Relaxed surfaces of YBiTe (Pnma)

Miller indices refer to the conventional cell with roughly a = 7.8 Å, b = 4.3 Å, c = 10.5 Å. A slab's termination, or an adsorbate's site, needn't be the most stable one. Unless it was free, the lattice is the bulk crystal's, which may come from another functional.

A (102) slab (12 Bi, 12 Te and 12 Y atoms), relaxed in r2SCAN+rVV10 with the first 14 atoms held:
36
Lattice="4.2782 0 0 0 18.9416 0 0 0 28.064" pbc="T T F"
Te 1.07 5.763 11.67
Bi 3.209 8.42 12.022
Bi 1.07 10.521 12.298
Te 3.209 13.179 12.65
Te 3.209 17.541 13.209
Bi 3.209 2.746 13.429
Y 1.07 15.146 13.923
Y 3.209 6.024 14.156
Y 1.07 0.53 14.536
Y 3.209 10.351 14.769
Bi 1.07 3.808 15.263
Te 1.07 7.955 15.483
Te 1.07 12.317 16.042
Bi 3.209 14.975 16.394
Bi 1.07 3.764 7.595
Bi 3.209 1.666 7.763
Te 3.209 6.597 8.38
Bi 3.209 15.387 8.699
Te 3.209 10.939 8.848
Y 1.07 8.464 9.513
Y 1.07 12.827 10.136
Y 3.209 3.919 10.223
Y 3.209 18.515 10.163
Bi 1.07 16.081 10.707
Te 1.07 1.542 11.218
Bi 1.07 17.051 16.633
Te 3.209 0.742 16.924
Bi 3.209 9.437 17.988
Y 1.07 2.451 18.306
Y 1.07 7.004 18.429
Y 3.209 12.693 18.553
Te 3.209 4.8 18.802
Y 3.209 17.076 19.125
Te 1.07 14.571 19.855
Bi 1.07 9.967 20.029
Te 1.07 0.087 20.239

A (001) slab (4 Bi, 4 Te and 4 Y atoms), relaxed in r2SCAN+rVV10:
12
Lattice="4.2782 0 0 0 7.8789 0 0 0 23.9203" pbc="T T F"
Te 1.07 0.487 7.546
Y 3.209 6.488 8.341
Bi 3.209 3.014 8.467
Bi 1.07 4.681 9.836
Y 1.07 1.674 10.837
Te 3.209 7.305 11.222
Te 3.209 3.365 12.698
Y 1.07 5.613 13.084
Bi 1.07 0.741 14.084
Bi 3.209 6.953 15.453
Y 3.209 2.549 15.579
Te 1.07 4.426 16.374

A (102) slab (24 Bi, 24 Te and 24 Y atoms), relaxed in r2SCAN+rVV10 with the first 26 atoms held:
72
Lattice="8.5564 0 0 0 18.9416 0 0 0 28.4161" pbc="T T F"
Te 1.07 5.763 12.022
Te 5.348 5.763 12.022
Bi 3.209 8.42 12.374
Bi 7.487 8.42 12.374
Bi 1.07 10.521 12.65
Bi 5.348 10.521 12.65
Te 3.209 13.179 13.002
Te 7.487 13.179 13.002
Te 3.209 17.541 13.561
Te 7.487 17.541 13.561
Bi 3.209 2.746 13.781
Bi 7.487 2.746 13.781
Y 1.07 15.146 14.275
Y 5.348 15.146 14.275
Y 3.209 6.024 14.508
Y 7.487 6.024 14.508
Y 1.07 0.53 14.888
Y 5.348 0.53 14.888
Y 3.209 10.351 15.121
Y 7.487 10.351 15.121
Bi 1.07 3.808 15.615
Bi 5.348 3.808 15.615
Te 1.07 7.955 15.835
Te 5.348 7.955 15.835
Te 1.07 12.317 16.394
Te 5.348 12.317 16.394
Bi 5.348 3.931 7.947
Bi 1.07 4.11 7.917
Bi 3.147 1.871 8.055
Bi 7.549 1.871 8.055
Te 5.348 18.325 8.094
Te 3.191 6.688 8.747
Te 7.505 6.688 8.747
Bi 3.235 15.267 9.127
Bi 7.46 15.267 9.127
Te 3.207 10.95 9.195
Te 7.488 10.95 9.195
Y 5.348 8.547 9.868
Y 1.07 8.581 9.876
Y 3.349 18.524 10.357
Y 7.347 18.524 10.357
Y 5.348 12.828 10.502
Y 1.07 12.854 10.521
Y 3.214 3.957 10.567
Y 7.481 3.957 10.567
Bi 1.07 16.12 11.049
Bi 5.348 16.043 11.152
Te 1.07 1.563 11.547
Te 5.348 1.603 11.604
Bi 3.235 14.948 16.713
Bi 7.46 14.948 16.713
Bi 1.07 17.022 16.947
Bi 5.348 17.083 17.11
Te 3.282 0.772 17.431
Te 7.413 0.772 17.431
Bi 3.221 9.381 18.327
Bi 7.475 9.381 18.327
Y 5.348 2.837 18.433
Y 1.07 2.494 18.666
Y 5.348 6.945 18.754
Y 1.07 6.983 18.778
Y 3.239 12.544 18.833
Y 7.456 12.544 18.833
Te 3.174 4.82 19.307
Te 7.522 4.82 19.307
Y 3.01 16.63 19.431
Y 7.685 16.63 19.431
Bi 1.07 10.032 20.344
Te 1.07 14.375 20.256
Te 5.348 14.562 20.283
Bi 5.348 10.085 20.353
Te 1.07 18.768 20.605

A (210) slab (16 Bi, 16 Te and 16 Y atoms), relaxed in r2SCAN+rVV10:
48
Lattice="10.5107 0 0 0 11.6314 0 0 0 25.134" pbc="T T F"
Bi 4.818 5.478 7.853
Bi 0.438 11.294 7.853
Bi 10.098 2.539 8.049
Te 8.709 5.727 7.958
Bi 5.668 8.355 8.049
Te 7.057 11.543 7.958
Y 6.853 3.073 8.103
Y 8.913 8.889 8.103
Te 3.734 2.299 8.521
Te 1.522 8.115 8.521
Y 1.817 4.943 8.934
Y 3.439 10.758 8.934
Y 8.923 0.394 10.513
Y 6.843 6.21 10.513
Bi 0.457 2.813 10.933
Bi 4.798 8.629 10.933
Te 6.927 3.066 11.059
Bi 9.995 5.652 11.14
Te 8.839 8.882 11.059
Bi 5.771 11.468 11.14
Te 3.635 5.429 11.398
Te 1.62 11.245 11.398
Y 3.645 2.254 11.609
Y 1.611 8.069 11.609
Y 8.9 3.562 13.525
Y 6.866 9.378 13.525
Te 8.891 0.386 13.736
Te 6.875 6.202 13.736
Bi 4.74 0.163 13.994
Bi 0.516 5.979 13.994
Te 1.671 2.75 14.075
Te 3.584 8.565 14.075
Bi 5.712 3.002 14.201
Bi 10.054 8.818 14.201
Y 3.667 5.421 14.621
Y 1.588 11.237 14.621
Y 7.072 0.873 16.2
Y 8.694 6.689 16.2
Te 8.989 3.517 16.613
Te 6.777 9.332 16.613
Y 1.598 2.742 17.031
Y 3.658 8.558 17.031
Bi 4.843 3.277 17.085
Bi 0.413 9.092 17.085
Te 3.453 0.088 17.176
Te 1.802 5.904 17.176
Bi 10.073 0.337 17.281
Bi 5.693 6.153 17.281

A (101) slab (8 Bi, 8 Te and 8 Y atoms), relaxed in r2SCAN+rVV10 with the first 8 atoms held:
24
Lattice="4.2782 0 0 0 13.136 0 0 0 27.1108" pbc="T T F"
Bi 1.07 10.968 11.445
Te 3.209 7.539 12.099
Te 1.07 1.67 13.032
Y 3.209 4.166 13.156
Y 1.07 8.97 13.954
Te 3.209 11.466 14.079
Te 1.07 5.597 15.011
Bi 3.209 2.167 15.666
Te 3.209 6.745 7.718
Y 1.07 4.575 8.061
Te 1.07 1.126 8.735
Bi 3.209 10.701 9.262
Y 1.07 8.12 9.837
Bi 3.209 3.228 9.947
Bi 1.07 5.155 11.02
Y 3.209 0.326 11.057
Bi 3.209 7.981 16.091
Y 1.07 12.81 16.054
Bi 1.07 9.908 17.164
Y 3.209 5.016 17.274
Bi 1.07 2.435 17.849
Te 3.209 12.01 18.376
Y 3.209 8.561 19.05
Te 1.07 6.391 19.393

A (102) slab (24 Bi, 24 Te and 24 Y atoms), relaxed in r2SCAN+rVV10 with the first 28 atoms held:
72
Lattice="4.2782 0 0 0 37.8833 0 0 0 28.6918" pbc="T T F"
Bi 3.209 8.42 12.022
Bi 3.209 27.362 12.022
Bi 1.07 10.521 12.298
Bi 1.07 29.463 12.298
Te 3.209 13.179 12.65
Te 3.209 32.12 12.65
Te 3.209 17.541 13.209
Te 3.209 36.483 13.209
Bi 3.209 2.746 13.429
Bi 3.209 21.688 13.429
Y 1.07 15.146 13.923
Y 1.07 34.087 13.923
Y 3.209 6.024 14.156
Y 3.209 24.966 14.156
Y 1.07 0.53 14.536
Y 1.07 19.472 14.536
Y 3.209 10.351 14.769
Y 3.209 29.292 14.769
Bi 1.07 3.808 15.263
Bi 1.07 22.75 15.263
Te 1.07 7.955 15.483
Te 1.07 26.897 15.483
Te 1.07 12.317 16.042
Te 1.07 31.259 16.042
Bi 3.209 14.975 16.394
Bi 3.209 33.917 16.394
Bi 1.07 17.076 16.67
Bi 1.07 36.018 16.67
Bi 1.07 3.812 7.566
Bi 3.209 1.728 7.735
Te 3.209 6.607 8.394
Te 3.209 25.415 8.442
Bi 3.209 15.627 8.659
Bi 3.209 34.26 8.699
Te 3.209 11.015 8.836
Te 3.209 29.809 8.837
Y 1.07 8.465 9.537
Y 1.07 27.402 9.534
Te 1.07 20.742 9.809
Y 1.07 31.767 10.14
Y 3.209 37.444 10.14
Y 1.07 12.821 10.154
Y 3.209 3.926 10.278
Y 3.209 18.545 10.267
Y 3.209 23.076 10.356
Bi 1.07 16.108 10.712
Bi 1.07 35.004 10.699
Te 1.07 1.491 11.119
Te 1.07 5.8 11.724
Te 1.07 24.738 11.789
Te 3.209 19.7 16.903
Te 3.209 0.754 16.968
Te 3.209 5.064 17.573
Bi 3.209 9.434 17.993
Bi 3.209 28.33 17.98
Y 1.07 21.362 18.336
Y 1.07 2.629 18.414
Y 1.07 25.893 18.425
Y 3.209 31.617 18.538
Y 1.07 6.994 18.552
Y 3.209 12.671 18.552
Te 3.209 23.696 18.883
Y 3.209 17.036 19.158
Y 3.209 35.972 19.155
Te 1.07 14.629 19.855
Te 1.07 33.422 19.855
Bi 1.07 10.178 19.993
Bi 1.07 28.811 20.033
Te 1.07 19.023 20.249
Te 1.07 37.831 20.298
Bi 1.07 4.827 20.957
Bi 3.209 2.742 21.126
